Relaxed structures from a DFT study of these cases:
- (cyclopentadienyl)tris(dimethylamido)hafnium adsorbed on a full inhibitor layer of CF3COOH (bound by CF3COOH → C2O2F3* + ½ H2; 6.1 per nm²) on bare Cu(111)
- the reaction [C2F3O2]* + HfCp(NMe2)3 → NMe2* + [C2F3O2]Hf(C5H5)(NMe2)2* (HfCp(NMe2)3 = (cyclopentadienyl)tris(dimethylamido)hafnium) at a full inhibitor layer of CF3COOH (bound by CF3COOH → C2O2F3* + ½ H2; 6.1 per nm²) on bare Cu(111)
- the reaction HfCp(NMe2)3 → C11H22HfN3* + H* (by C-H scission; HfCp(NMe2)3 = (cyclopentadienyl)tris(dimethylamido)hafnium) at a full inhibitor layer of CF3COOH (bound by CF3COOH → C2O2F3* + ½ H2; 6.1 per nm²) on bare Cu(111)
- the reaction HfCp(NMe2)3 → Hf(C5H5)(NMe2)2* + NMe2* (HfCp(NMe2)3 = (cyclopentadienyl)tris(dimethylamido)hafnium) at a full inhibitor layer of CF3COOH (bound by CF3COOH → C2O2F3* + ½ H2; 6.1 per nm²) on bare Cu(111)
- (cyclopentadienyl)tris(dimethylamido)hafnium adsorbed on a full inhibitor layer of CF3COOH (bound by CF3COOH → C2O2F3* + ½ H2; 6.1 per nm²), less one molecule per cell, on bare Cu(111)
- the reaction HfCp(NMe2)3 → C11H22HfN3* + H* (by C-H scission; HfCp(NMe2)3 = (cyclopentadienyl)tris(dimethylamido)hafnium) at a full inhibitor layer of CF3COOH (bound by CF3COOH → C2O2F3* + ½ H2; 6.1 per nm²), less one molecule per cell, on bare Cu(111)
- the reaction HfCp(NMe2)3 → Hf(C5H5)(NMe2)2* + NMe2* (HfCp(NMe2)3 = (cyclopentadienyl)tris(dimethylamido)hafnium) at a full inhibitor layer of CF3COOH (bound by CF3COOH → C2O2F3* + ½ H2; 6.1 per nm²), less one molecule per cell, on bare Cu(111)
- the reaction [C2F3O2]* + HfCp(NMe2)3 → NMe2* + [C2F3O2]Hf(C5H5)(NMe2)2* (HfCp(NMe2)3 = (cyclopentadienyl)tris(dimethylamido)hafnium) at a full inhibitor layer of CF3COOH (bound by CF3COOH → C2O2F3* + ½ H2; 6.1 per nm²), less one molecule per cell, on bare Cu(111)

They can include metastable forms and reference structures, such as a clean host or a free molecule. Learned potentials proposed many of the starting structures, and made any amorphous part.

A slab (C27Cu108F24H23HfN3O16), relaxed in r2SCAN+rVV10 with the first 54 atoms held:
202
Lattice="13.0813 0 0 -6.5407 11.3288 0 0 0 30" pbc="T T F"
Cu 2.907 0 6
Cu 7.267 0 6
Cu 11.628 0 6
Cu 0.727 1.259 6
Cu 5.087 1.259 6
Cu 9.448 1.259 6
Cu -1.454 2.518 6
Cu 2.907 2.518 6
Cu 7.267 2.518 6
Cu 0.727 3.776 6
Cu 5.087 3.776 6
Cu 9.448 3.776 6
Cu -1.454 5.035 6
Cu 2.907 5.035 6
Cu 7.267 5.035 6
Cu -3.634 6.294 6
Cu 0.727 6.294 6
Cu 5.087 6.294 6
Cu -1.454 7.553 6
Cu 2.907 7.553 6
Cu 7.267 7.553 6
Cu -3.634 8.811 6
Cu 0.727 8.811 6
Cu 5.087 8.811 6
Cu -5.814 10.07 6
Cu -1.453 10.07 6
Cu 2.907 10.07 6
Cu 1.454 0 8.056
Cu 5.814 0 8.056
Cu 10.174 0 8.056
Cu -0.727 1.259 8.056
Cu 3.634 1.259 8.056
Cu 7.994 1.259 8.056
Cu 1.454 2.518 8.056
Cu 5.814 2.518 8.056
Cu 10.174 2.518 8.056
Cu -0.727 3.776 8.056
Cu 3.634 3.776 8.056
Cu 7.994 3.776 8.056
Cu -2.907 5.035 8.056
Cu 1.454 5.035 8.056
Cu 5.814 5.035 8.056
Cu -0.727 6.294 8.056
Cu 3.634 6.294 8.056
Cu 7.994 6.294 8.056
Cu -2.907 7.553 8.056
Cu 1.454 7.553 8.056
Cu 5.814 7.553 8.056
Cu -5.087 8.811 8.056
Cu -0.727 8.811 8.056
Cu 3.634 8.811 8.056
Cu -2.907 10.07 8.056
Cu 1.454 10.07 8.056
Cu 5.814 10.07 8.056
Cu 13.056 0.002 10.097
Cu 6.547 1.247 10.123
Cu 10.877 1.233 10.086
Cu 0.02 2.499 10.109
Cu 4.334 2.502 10.077
Cu 8.697 2.49 10.111
Cu 6.549 3.766 10.104
Cu 10.902 3.773 10.068
Cu 4.342 5.036 10.119
Cu 8.702 5.047 10.097
Cu -2.177 6.258 10.078
Cu -0.014 7.524 10.096
Cu 4.335 7.507 10.115
Cu 8.688 7.541 10.081
Cu -2.169 8.813 10.078
Cu 2.195 8.8 10.097
Cu 6.542 8.774 10.069
Cu -4.352 10.055 10.093
Cu -0.016 10.078 10.096
Cu 4.353 10.052 10.069
Cu -2.206 11.298 10.128
Cu 2.165 11.316 10.14
Cu 2.172 1.246 10.151
Cu 2.167 3.76 10.152
Cu 0 5.023 10.15
Cu 2.167 6.271 10.154
Cu 6.533 6.27 10.16
Cu 11.6 2.488 12.027
Cu 5.092 3.753 12.044
Cu 9.442 3.788 12.036
Cu 0.721 8.807 12.027
Cu 5.103 8.782 12.024
Cu 7.252 10.03 12.03
Cu 5.07 1.233 12.059
Cu -3.636 6.312 12.107
Cu -1.479 7.541 12.11
Cu -3.63 8.779 12.106
Cu 2.925 10.057 12.137
Cu 5.069 11.274 12.129
Cu 0.671 1.21 12.184
Cu 9.444 1.325 12.164
Cu 2.931 2.469 12.18
Cu 7.217 2.5 12.195
Cu 0.688 3.741 12.178
Cu -1.509 5.006 12.162
Cu 2.898 5.009 12.182
Cu 7.309 5.018 12.197
Cu 0.685 6.315 12.183
Cu 5.096 6.262 12.2
Cu 2.909 7.574 12.182
Cu 7.272 7.574 12.208
Cu -1.438 10.039 12.185
Cu -3.651 11.259 12.183
Cu 0.747 11.296 12.191
H -2.916 7.541 13.061
O 4.072 10.674 13.941
O 0.391 3.689 14.143
O -1.614 4.723 14.143
O -3.976 11.063 14.131
O 0.614 0.87 14.154
O 9.724 1.396 14.178
O 3.186 2.593 14.152
O 7.056 2.672 14.194
O 2.985 4.837 14.154
O 7.732 4.823 14.184
O 5.241 6.446 14.167
O 0.683 6.646 14.161
O 2.643 7.772 14.151
O 7.063 7.777 14.213
O -1.298 10.103 14.181
O 0.709 11.127 14.192
C 10.156 0.318 14.616
C 1.572 0.261 14.679
C 3.141 3.723 14.69
C 7.461 3.723 14.725
C -0.638 4.147 14.676
C 6.08 7.186 14.718
C 1.643 7.254 14.687
C -0.359 10.735 14.712
H -2.238 6.977 15.321
H -2.734 8.641 15.742
C 10.164 0.098 16.145
F 5.248 1.027 16.105
H 8.849 6.286 16.129
C -2.211 7.749 16.091
C 1.481 0.04 16.201
C 3.426 3.743 16.205
C 7.713 3.696 16.249
C -0.763 3.895 16.189
C 1.494 7.511 16.199
C 5.784 7.491 16.204
C -0.617 11.201 16.163
H -1.189 8.02 16.305
F 5.092 8.631 16.272
F 0.862 8.703 16.342
F -1.429 2.753 16.397
F 4.761 3.759 16.374
F -5.692 10.199 16.418
F 2.99 10.291 16.449
F 9.038 3.816 16.482
F 11.424 0 16.585
F 7.049 0.065 16.847
F 0.806 0.999 16.826
F 9.573 1.093 16.801
F 7.289 2.601 16.845
F 2.953 2.666 16.828
F 0.419 3.802 16.795
F 7.112 4.746 16.845
F 2.927 4.826 16.803
F -1.452 4.881 16.789
F 5.08 6.531 16.793
F 0.724 6.588 16.8
F -3.85 11.274 16.765
F 2.638 7.581 16.853
F 6.908 7.664 16.932
F -1.361 10.335 16.863
C 9.195 6.529 17.131
N -2.862 7.256 17.313
H 8.643 6.14 17.98
H -3.556 9.578 18.503
H -5.268 9.226 18.704
H 0.904 9.575 18.698
H 10.485 4.47 18.853
H -0.102 5.41 19.12
H 0.696 7.864 19.069
C -4.346 9.433 19.257
H -0.827 11.179 19.295
C 0.481 8.873 19.424
Hf -2.305 7.6 19.484
N -0.949 9.092 19.581
C -2.239 5.081 19.667
C -0.916 5.577 19.811
H -4.453 10.394 19.777
C -1.186 10.454 20.034
N -4.017 8.349 20.177
H -2.245 10.638 20.206
H 1.009 9.021 20.378
H 7.079 7.912 20.721
C -2.994 5.521 20.771
H 9.039 5.321 20.938
C -0.859 6.319 21.015
H -0.652 10.647 20.975
C 8.045 8.164 21.179
H 0.007 6.831 21.405
C -2.149 6.303 21.598
H -5.182 9.081 21.765
H 8.32 7.364 21.865
H -2.434 6.799 22.514

A slab (C16Cu108F24O16), relaxed in r2SCAN+rVV10 with the first 54 atoms held:
164
Lattice="13.0813 0 0 -6.5407 11.3288 0 0 0 25" pbc="T T F"
Cu 2.907 0 6
Cu 7.267 0 6
Cu 11.628 0 6
Cu 0.727 1.259 6
Cu 5.087 1.259 6
Cu 9.448 1.259 6
Cu -1.454 2.518 6
Cu 2.907 2.518 6
Cu 7.267 2.518 6
Cu 0.727 3.776 6
Cu 5.087 3.776 6
Cu 9.448 3.776 6
Cu -1.454 5.035 6
Cu 2.907 5.035 6
Cu 7.267 5.035 6
Cu -3.634 6.294 6
Cu 0.727 6.294 6
Cu 5.087 6.294 6
Cu -1.454 7.553 6
Cu 2.907 7.553 6
Cu 7.267 7.553 6
Cu -3.634 8.811 6
Cu 0.727 8.811 6
Cu 5.087 8.811 6
Cu -5.814 10.07 6
Cu -1.453 10.07 6
Cu 2.907 10.07 6
Cu 1.454 0 8.056
Cu 5.814 0 8.056
Cu 10.174 0 8.056
Cu -0.727 1.259 8.056
Cu 3.634 1.259 8.056
Cu 7.994 1.259 8.056
Cu 1.454 2.518 8.056
Cu 5.814 2.518 8.056
Cu 10.174 2.518 8.056
Cu -0.727 3.776 8.056
Cu 3.634 3.776 8.056
Cu 7.994 3.776 8.056
Cu -2.907 5.035 8.056
Cu 1.454 5.035 8.056
Cu 5.814 5.035 8.056
Cu -0.727 6.294 8.056
Cu 3.634 6.294 8.056
Cu 7.994 6.294 8.056
Cu -2.907 7.553 8.056
Cu 1.454 7.553 8.056
Cu 5.814 7.553 8.056
Cu -5.087 8.811 8.056
Cu -0.727 8.811 8.056
Cu 3.634 8.811 8.056
Cu -2.907 10.07 8.056
Cu 1.454 10.07 8.056
Cu 5.814 10.07 8.056
Cu 13.055 0.001 10.101
Cu 6.545 1.243 10.127
Cu 10.881 1.234 10.088
Cu 0.018 2.497 10.117
Cu 4.335 2.499 10.081
Cu 8.697 2.491 10.115
Cu 6.54 3.763 10.103
Cu 10.898 3.77 10.076
Cu 4.341 5.034 10.123
Cu 8.696 5.027 10.076
Cu -2.177 6.257 10.092
Cu 0.003 7.524 10.08
Cu 4.333 7.507 10.119
Cu 8.691 7.539 10.091
Cu -2.171 8.806 10.088
Cu 2.194 8.802 10.104
Cu 6.539 8.781 10.069
Cu 4.351 10.049 10.073
Cu -4.362 10.066 10.079
Cu -0.015 10.073 10.098
Cu -2.206 11.295 10.128
Cu 2.165 11.316 10.141
Cu 2.172 1.244 10.154
Cu 2.164 3.759 10.153
Cu -0.001 5.02 10.152
Cu 2.166 6.269 10.153
Cu 6.528 6.271 10.15
Cu 11.596 2.498 12.043
Cu 0.722 8.8 12.04
Cu 5.111 8.776 12.033
Cu 7.258 10.038 12.043
Cu 5.065 1.219 12.069
Cu 5.085 3.745 12.054
Cu 9.434 3.79 12.053
Cu -3.639 6.311 12.074
Cu -1.48 7.529 12.075
Cu -3.626 8.774 12.073
Cu 2.926 10.052 12.147
Cu 5.072 11.278 12.127
Cu 0.671 1.211 12.192
Cu 9.439 1.322 12.157
Cu 2.923 2.466 12.177
Cu 7.206 2.489 12.192
Cu 0.681 3.743 12.19
Cu -1.528 5.026 12.182
Cu 2.897 5.011 12.18
Cu 7.295 5.019 12.164
Cu 0.684 6.309 12.179
Cu 5.097 6.264 12.207
Cu 2.911 7.572 12.185
Cu 7.297 7.578 12.188
Cu -1.452 10.005 12.182
Cu -3.647 11.255 12.187
Cu 0.737 11.286 12.195
O 4.082 10.656 13.884
O 0.615 0.828 14.134
O 9.724 1.366 14.145
O 3.211 2.6 14.121
O 0.387 3.7 14.133
O -1.628 4.704 14.124
O 3.001 4.84 14.13
O 7.78 4.829 14.081
O 0.67 6.664 14.119
O 2.615 7.801 14.125
O 7.048 7.835 14.127
O -1.279 9.993 14.137
O -3.961 11.056 14.111
O 7.079 2.693 14.161
O 5.283 6.438 14.157
O 0.688 11.088 14.169
C 10.159 0.29 14.582
C 1.584 0.238 14.673
C 3.181 3.728 14.67
C 7.515 3.747 14.67
C -0.646 4.151 14.677
C 6.125 7.193 14.689
C 1.622 7.269 14.669
C -0.362 10.642 14.693
C 10.165 0.046 16.108
F 5.212 0.882 16.091
C 1.503 0.038 16.205
C 3.521 3.746 16.175
C 7.849 3.743 16.18
C -0.761 3.908 16.198
C 5.956 7.448 16.206
C 1.481 7.466 16.194
C -0.641 11.055 16.158
F 9.182 3.737 16.304
F 4.865 3.754 16.274
F 5.281 8.599 16.342
F -1.403 2.741 16.374
F 0.792 8.611 16.385
F -5.689 10.217 16.43
F 3.017 10.217 16.369
F 4.887 11.298 16.534
F 0.836 1.027 16.789
F 9.549 1.016 16.763
F 3.065 2.669 16.8
F 7.353 2.686 16.802
F 0.438 3.808 16.767
F 3.05 4.829 16.778
F 7.385 4.848 16.765
F -1.448 4.868 16.802
F 0.788 6.481 16.753
F 5.256 6.487 16.796
F 2.651 7.574 16.799
F 7.131 7.566 16.815
F -1.378 10.157 16.796
F -3.834 11.275 16.751
F 0.473 11.271 16.845

A slab (C16Cu108F24O16), relaxed in r2SCAN+rVV10 with the first 54 atoms held:
164
Lattice="13.0813 0 0 -6.5407 11.3288 0 0 0 25" pbc="T T F"
Cu 2.907 0 6
Cu 7.267 0 6
Cu 11.628 0 6
Cu 0.727 1.259 6
Cu 5.087 1.259 6
Cu 9.448 1.259 6
Cu -1.454 2.518 6
Cu 2.907 2.518 6
Cu 7.267 2.518 6
Cu 0.727 3.776 6
Cu 5.087 3.776 6
Cu 9.448 3.776 6
Cu -1.454 5.035 6
Cu 2.907 5.035 6
Cu 7.267 5.035 6
Cu -3.634 6.294 6
Cu 0.727 6.294 6
Cu 5.087 6.294 6
Cu -1.454 7.553 6
Cu 2.907 7.553 6
Cu 7.267 7.553 6
Cu -3.634 8.811 6
Cu 0.727 8.811 6
Cu 5.087 8.811 6
Cu -5.814 10.07 6
Cu -1.453 10.07 6
Cu 2.907 10.07 6
Cu 1.454 0 8.056
Cu 5.814 0 8.056
Cu 10.174 0 8.056
Cu -0.727 1.259 8.056
Cu 3.634 1.259 8.056
Cu 7.994 1.259 8.056
Cu 1.454 2.518 8.056
Cu 5.814 2.518 8.056
Cu 10.174 2.518 8.056
Cu -0.727 3.776 8.056
Cu 3.634 3.776 8.056
Cu 7.994 3.776 8.056
Cu -2.907 5.035 8.056
Cu 1.454 5.035 8.056
Cu 5.814 5.035 8.056
Cu -0.727 6.294 8.056
Cu 3.634 6.294 8.056
Cu 7.994 6.294 8.056
Cu -2.907 7.553 8.056
Cu 1.454 7.553 8.056
Cu 5.814 7.553 8.056
Cu -5.087 8.811 8.056
Cu -0.727 8.811 8.056
Cu 3.634 8.811 8.056
Cu -2.907 10.07 8.056
Cu 1.454 10.07 8.056
Cu 5.814 10.07 8.056
Cu -2.175 8.805 10.047
Cu 4.371 -0.001 10.087
Cu 10.876 1.239 10.069
Cu 2.173 1.256 10.122
Cu 0.011 2.482 10.08
Cu 4.357 2.512 10.145
Cu 2.148 3.751 10.098
Cu 10.899 3.772 10.079
Cu -0.025 5.016 10.11
Cu 4.366 5.023 10.108
Cu 8.726 5.02 10.135
Cu -2.172 6.245 10.104
Cu 2.134 6.287 10.1
Cu 6.537 6.268 10.103
Cu -0.017 7.536 10.101
Cu 4.324 7.527 10.093
Cu 8.723 7.52 10.064
Cu 2.166 8.805 10.149
Cu 6.531 8.798 10.108
Cu -4.378 10.044 10.089
Cu 4.336 10.023 10.096
Cu 0.007 10.07 10.134
Cu 6.546 11.305 10.092
Cu 6.549 1.27 10.159
Cu 8.726 2.521 10.173
Cu 6.524 3.766 10.16
Cu 2.156 11.319 10.16
Cu 11.62 2.426 11.998
Cu 2.849 5.02 12.04
Cu 5.084 11.262 12.031
Cu 5.041 1.24 12.147
Cu 0.695 3.767 12.126
Cu 0.623 6.236 12.145
Cu 5.1 6.294 12.114
Cu 2.85 7.476 12.139
Cu 7.336 7.542 12.079
Cu -1.5 7.555 12.066
Cu -3.632 8.81 12.091
Cu 5.1 8.769 12.125
Cu -1.513 10.021 12.102
Cu -3.637 11.289 12.067
Cu 0.704 1.171 12.171
Cu 9.471 1.252 12.17
Cu 2.84 2.498 12.161
Cu 7.285 2.56 12.208
Cu 5.037 3.808 12.213
Cu 9.562 3.851 12.157
Cu 7.305 5.083 12.172
Cu -3.6 6.348 12.157
Cu 0.687 8.793 12.152
Cu 2.924 10.028 12.194
Cu 7.27 10.004 12.182
Cu 0.695 11.32 12.219
O -0.745 3.423 13.544
O 5.222 7.528 13.865
O 10.296 4.241 13.989
Cu -2.832 7.758 14.03
O 0.489 0.966 14.131
O 4.957 1.014 14.085
O 9.795 1.133 14.103
O 7.385 2.847 14.146
O 2.692 2.882 14.082
O 7.423 5.096 14.137
O 0.193 6.357 14.081
O 3.017 7.233 14.125
O 0.553 8.585 14.092
O 3.212 10.209 14.15
O 6.979 0.032 14.194
O 4.62 4.044 14.165
O -5.72 10.069 14.163
C -1.632 3.911 14.31
C 4.159 7.443 14.56
C 0.304 7.486 14.624
C 9.771 0.019 14.677
C 5.916 0.465 14.682
C 3.591 3.527 14.666
C 7.435 3.973 14.692
C -5.808 11.203 14.693
C -1.235 3.954 15.8
F 0.082 4 15.95
F -1.449 7.647 16.141
C -0.061 7.573 16.118
C 4.349 7.618 16.081
F 2.444 0.051 16.248
C 9.844 0.064 16.22
C 5.644 0.199 16.178
C 3.339 3.811 16.165
C 7.585 3.953 16.233
F 2.692 4.993 16.238
F -1.604 10.377 16.239
C -5.438 11.27 16.193
F 5.023 8.745 16.317
F 11.4 2.83 16.371
F -1.793 4.994 16.417
F 8.886 3.914 16.543
F 11.142 0.09 16.577
F 5.059 6.598 16.563
F 4.906 1.161 16.724
F 9.259 1.153 16.701
F 2.578 2.884 16.726
F 3.182 7.667 16.713
F 0.408 8.659 16.696
F 0.57 0.989 16.802
F 7.003 2.872 16.751
F 4.472 3.914 16.849
F 7.06 5.035 16.795
F 0.305 6.521 16.819
F -5.786 10.161 16.841
F 2.74 10.323 16.769
F 6.75 0.049 16.888

A slab (C27Cu108F24H23HfN3O16), relaxed in r2SCAN+rVV10 with the first 54 atoms held:
202
Lattice="13.0813 0 0 -6.5407 11.3288 0 0 0 30" pbc="T T F"
Cu 2.907 0 6
Cu 7.267 0 6
Cu 11.628 0 6
Cu 0.727 1.259 6
Cu 5.087 1.259 6
Cu 9.448 1.259 6
Cu -1.454 2.518 6
Cu 2.907 2.518 6
Cu 7.267 2.518 6
Cu 0.727 3.776 6
Cu 5.087 3.776 6
Cu 9.448 3.776 6
Cu -1.454 5.035 6
Cu 2.907 5.035 6
Cu 7.267 5.035 6
Cu -3.634 6.294 6
Cu 0.727 6.294 6
Cu 5.087 6.294 6
Cu -1.454 7.553 6
Cu 2.907 7.553 6
Cu 7.267 7.553 6
Cu -3.634 8.811 6
Cu 0.727 8.811 6
Cu 5.087 8.811 6
Cu -5.814 10.07 6
Cu -1.453 10.07 6
Cu 2.907 10.07 6
Cu 1.454 0 8.056
Cu 5.814 0 8.056
Cu 10.174 0 8.056
Cu -0.727 1.259 8.056
Cu 3.634 1.259 8.056
Cu 7.994 1.259 8.056
Cu 1.454 2.518 8.056
Cu 5.814 2.518 8.056
Cu 10.174 2.518 8.056
Cu -0.727 3.776 8.056
Cu 3.634 3.776 8.056
Cu 7.994 3.776 8.056
Cu -2.907 5.035 8.056
Cu 1.454 5.035 8.056
Cu 5.814 5.035 8.056
Cu -0.727 6.294 8.056
Cu 3.634 6.294 8.056
Cu 7.994 6.294 8.056
Cu -2.907 7.553 8.056
Cu 1.454 7.553 8.056
Cu 5.814 7.553 8.056
Cu -5.087 8.811 8.056
Cu -0.727 8.811 8.056
Cu 3.634 8.811 8.056
Cu -2.907 10.07 8.056
Cu 1.454 10.07 8.056
Cu 5.814 10.07 8.056
Cu 10.883 1.245 10.069
Cu 2.171 1.267 10.116
Cu 6.553 1.259 10.134
Cu 0.016 2.49 10.064
Cu 4.354 2.489 10.103
Cu -2.177 3.776 10.076
Cu 2.183 3.764 10.13
Cu 6.557 3.761 10.11
Cu -0.025 5.014 10.111
Cu 4.332 5.036 10.11
Cu 8.71 5.007 10.11
Cu -2.173 6.244 10.088
Cu 6.525 6.256 10.115
Cu -0.007 7.524 10.103
Cu 4.31 7.525 10.106
Cu 8.714 7.541 10.056
Cu -2.182 8.805 10.087
Cu 6.516 8.803 10.112
Cu -4.398 10.049 10.088
Cu 4.335 10.022 10.091
Cu 0.003 10.064 10.115
Cu -6.529 11.312 10.098
Cu -2.184 11.319 10.061
Cu 2.182 11.319 10.138
Cu 8.725 2.515 10.183
Cu 2.142 6.269 10.177
Cu 2.155 8.802 10.17
Cu 11.644 2.446 11.987
Cu 5.092 3.765 12.046
Cu -3.655 6.339 12.039
Cu -3.673 11.289 12.033
Cu 5.088 11.273 12.019
Cu 5.061 1.228 12.117
Cu 0.741 3.746 12.071
Cu 9.55 3.849 12.138
Cu 5.078 6.261 12.13
Cu -1.542 7.523 12.053
Cu 7.296 7.537 12.065
Cu -3.661 8.815 12.096
Cu 5.079 8.753 12.116
Cu -1.515 10.07 12.094
Cu 0.763 11.315 12.139
Cu 0.73 1.198 12.167
Cu 9.487 1.29 12.184
Cu 2.924 2.471 12.194
Cu 7.248 2.528 12.224
Cu 2.886 4.999 12.211
Cu 7.289 5.04 12.223
Cu 0.587 6.226 12.171
Cu 2.802 7.521 12.197
Cu 0.63 8.785 12.165
Cu 2.932 10.049 12.198
Cu 7.233 10.018 12.238
O -0.657 3.357 13.618
O 4.963 0.022 13.938
O 5.105 7.47 13.88
H -3.645 9.239 13.932
O 10.396 4.147 14.092
O 0.661 11.309 14.142
O 0.698 1.162 14.183
O 9.811 1.23 14.168
O 3.165 2.564 14.191
O 2.997 4.814 14.207
O 0.081 6.353 14.177
O 0.269 8.605 14.168
O 3.346 10.303 14.162
O 7.041 2.677 14.264
O 7.456 4.887 14.266
Cu -3.279 5.92 14.348
O 2.897 7.547 14.27
O 7.131 10.246 14.269
C -1.489 3.849 14.393
C 6.049 0.01 14.587
C 4.078 7.525 14.626
H 7.336 7.936 14.64
H -2.095 8.656 14.62
C 9.872 0.101 14.702
C 3.137 3.687 14.732
C 0.222 7.481 14.696
C 0.731 0.058 14.76
C 7.315 3.763 14.805
C -3.159 8.717 14.83
N -3.738 7.466 15.13
C 7.951 7.6 15.487
H -3.334 9.447 15.627
H 7.543 6.662 15.838
C -1.054 3.95 15.866
F 0.267 3.95 15.987
C 4.447 7.561 16.123
C -0.668 11.32 16.114
C 10.042 0.095 16.237
C 0.411 7.503 16.233
C 1.105 0.123 16.265
C 3.414 3.706 16.252
C 7.612 3.737 16.328
H 7.835 8.364 16.263
F 2.453 0.108 16.363
F 4.747 3.677 16.439
F 5.161 6.47 16.437
F 5.204 8.633 16.384
F 11.359 0.12 16.524
F 5.096 0.983 16.537
F -1.539 2.904 16.54
F 8.949 3.852 16.509
F -1.54 5.062 16.454
F -1.269 10.161 16.478
F 0.974 6.426 16.699
F 0.997 8.576 16.69
F 7.032 0.042 16.767
F 9.485 1.154 16.821
F 2.952 4.818 16.839
F 2.991 10.325 16.799
F 0.666 1.233 16.853
F 7.219 2.623 16.922
F 2.888 2.668 16.894
F -0.919 7.544 16.898
F 3.387 7.595 16.932
F 7.053 4.768 16.978
F -5.885 10.408 16.972
H 9.011 6.031 17.508
H -3.427 7.598 17.888
C -3.8 6.663 18.352
H 1.01 4.529 18.531
H -2.555 10.17 18.476
H -0.705 4.537 18.949
H 8.378 6.929 18.918
H 0.108 10.228 18.865
H 9.595 4.056 19.08
H 2.422 6.223 19.134
Hf -1.301 7.343 19.094
N -2.781 6.031 19.181
C 0.284 4.845 19.287
C -2.022 9.712 19.296
N 0.358 6.296 19.494
C -0.617 9.755 19.511
C 9.845 4.822 19.823
H 1.863 7.739 19.832
C 1.719 6.661 19.852
H 0.512 4.312 20.219
H 8.947 5.007 20.426
C -2.608 9.004 20.373
H -2.459 4.427 20.478
H -3.66 8.791 20.494
C -0.343 9.057 20.702
H 1.984 6.283 20.849
H 0.628 8.899 21.141
C -1.568 8.572 21.227
H -1.685 7.987 22.128
